Relaxed structures: C2/c NdNbO4(010) on C2/c YNbO4(010)

1 cell of NdNbO4(010) on 1 of YNbO4(010), with [001] along [001]; the film is strained by −1.6% and −3.3% in the plane and +2.6% along its normal. The learned potential PET-MAD placed the film on the substrate, for up to three pairs of terminations. DFT then relaxed up to 6 Å on each side of the interface, with the rest of the substrate held and the rest of the film rigid, and the same atoms of each slab alone.

The interface (16 Nb, 8 Nd, 64 O and 8 Y atoms), relaxed in r2SCAN+rVV10:
96
Lattice="5.0729 0 0 0.4014 5.2699 0 0 0 57.6" pbc="T T F"
O 2.792 1.097 6.601
O 5.225 4.184 6.602
Y 1.469 2.636 7.592
Nb 3.804 0.003 7.657
O 5.032 1.264 8.483
O 2.984 4.005 8.478
O 2.441 1.314 9.29
O 0.501 3.956 9.29
Nb 1.268 0.001 10.065
Y 4.007 2.635 10.313
O 5.134 0.844 11.189
O 2.877 4.426 11.187
O 2.663 1.791 12.073
O 0.275 3.479 12.073
Y 3.805 0 12.971
Nb 1.469 2.635 13.212
O 0.308 1.34 14.032
O 2.63 3.93 14.032
O 2.845 1.34 14.727
O 5.166 3.93 14.727
Nb 4.005 2.635 15.547
Y 1.268 0 15.788
O 5.2 1.791 16.686
O 2.811 3.479 16.686
O 2.61 0.844 17.536
O 5.401 4.426 17.536
Y 1.469 2.635 18.434
Nb 3.805 0 18.676
O 4.965 1.296 19.496
O 3.045 3.975 19.496
O 2.429 1.296 20.19
O 0.509 3.975 20.19
Nb 1.268 0 21.01
Y 4.005 2.635 21.252
O 0.074 0.844 22.15
O 2.864 4.426 22.15
O 2.668 1.787 23.006
O 0.278 3.478 23.007
Y 4.212 5.268 23.902
Nb 1.474 2.634 24.142
O 0.312 1.34 24.961
O 2.647 3.919 24.961
O 2.845 1.323 25.666
O 5.189 3.932 25.666
Nb 4.019 2.625 26.461
Y 1.685 5.261 26.735
O 5.193 1.772 27.609
O 2.848 3.479 27.606
O 2.636 0.784 28.532
O 0.341 4.47 28.538
Nd 1.486 2.624 29.45
Nb 4.224 5.264 29.709
O 4.963 1.245 30.585
O 3.124 3.971 30.557
O 2.43 1.265 31.282
O 0.584 3.955 31.31
Nb 1.691 5.262 32.129
Nd 4.026 2.621 32.43
O 0.127 0.784 33.322
O 2.866 4.467 33.312
O 2.661 1.833 34.323
O 0.322 3.413 34.322
Nd 4.228 5.257 35.208
Nb 1.491 2.623 35.511
O 0.364 1.338 36.351
O 2.618 3.907 36.351
O 2.9 1.338 37.072
O 5.155 3.907 37.071
Nb 4.027 2.623 37.912
Nd 1.691 5.257 38.215
O 5.197 1.833 39.1
O 2.859 3.413 39.101
O 2.658 0.778 40.111
O 5.398 4.468 40.111
Nd 1.491 2.622 40.997
Nb 4.228 5.258 41.3
O 4.954 1.272 42.14
O 3.101 3.973 42.14
O 2.418 1.272 42.86
O 0.565 3.973 42.861
Nb 1.692 5.258 43.701
Nd 4.027 2.622 44.004
O 0.122 0.778 44.89
O 2.862 4.468 44.889
O 2.637 1.849 46.007
O 0.34 3.397 46.008
Nd 4.23 5.261 46.853
Nb 1.491 2.625 47.226
O 0.328 1.337 48.027
O 2.657 3.913 48.025
O 2.807 1.391 48.781
O 5.253 3.859 48.78
Nb 4.026 2.629 49.597
Nd 1.69 5.262 49.924
O 4.972 1.623 50.787
O 3.085 3.638 50.787

The strained slab of C2/c NdNbO4(010) alone (8 Nb, 8 Nd and 32 O atoms), relaxed in r2SCAN+rVV10:
48
Lattice="5.0729 0 0 0.4014 5.2699 0 0 0 35.84" pbc="T T F"
O 2.889 1.037 6.864
O 5.208 4.242 6.864
Nd 1.511 2.639 7.779
Nb 3.847 0.004 8.013
O 5.075 1.251 8.839
O 3.022 4.025 8.838
O 2.477 1.294 9.619
O 0.545 3.98 9.62
Nb 1.311 0.002 10.416
Nd 4.048 2.637 10.736
O 0.143 0.797 11.607
O 2.88 4.477 11.606
O 2.681 1.847 12.636
O 0.342 3.426 12.636
Nd 3.847 0.001 13.522
Nb 1.511 2.636 13.824
O 0.384 1.351 14.664
O 2.638 3.921 14.665
O 2.921 1.352 15.386
O 5.175 3.92 15.385
Nb 4.048 2.636 16.226
Nd 1.31 0.001 16.529
O 0.145 1.847 17.414
O 2.879 3.426 17.415
O 2.678 0.791 18.424
O 0.345 4.482 18.425
Nd 1.511 2.636 19.311
Nb 3.847 0.001 19.613
O 4.974 1.286 20.454
O 3.121 3.986 20.453
O 2.438 1.285 21.174
O 0.585 3.987 21.175
Nb 1.311 0.001 22.015
Nd 4.048 2.636 22.317
O 0.142 0.792 23.204
O 2.882 4.482 23.203
O 2.658 1.863 24.32
O 0.36 3.411 24.322
Nd 3.848 0.005 25.167
Nb 1.511 2.639 25.539
O 0.348 1.35 26.34
O 2.678 3.926 26.339
O 2.827 1.404 27.095
O 5.273 3.873 27.093
Nb 4.046 2.642 27.911
Nd 1.309 0.005 28.238
O 4.992 1.637 29.1
O 3.106 3.652 29.101
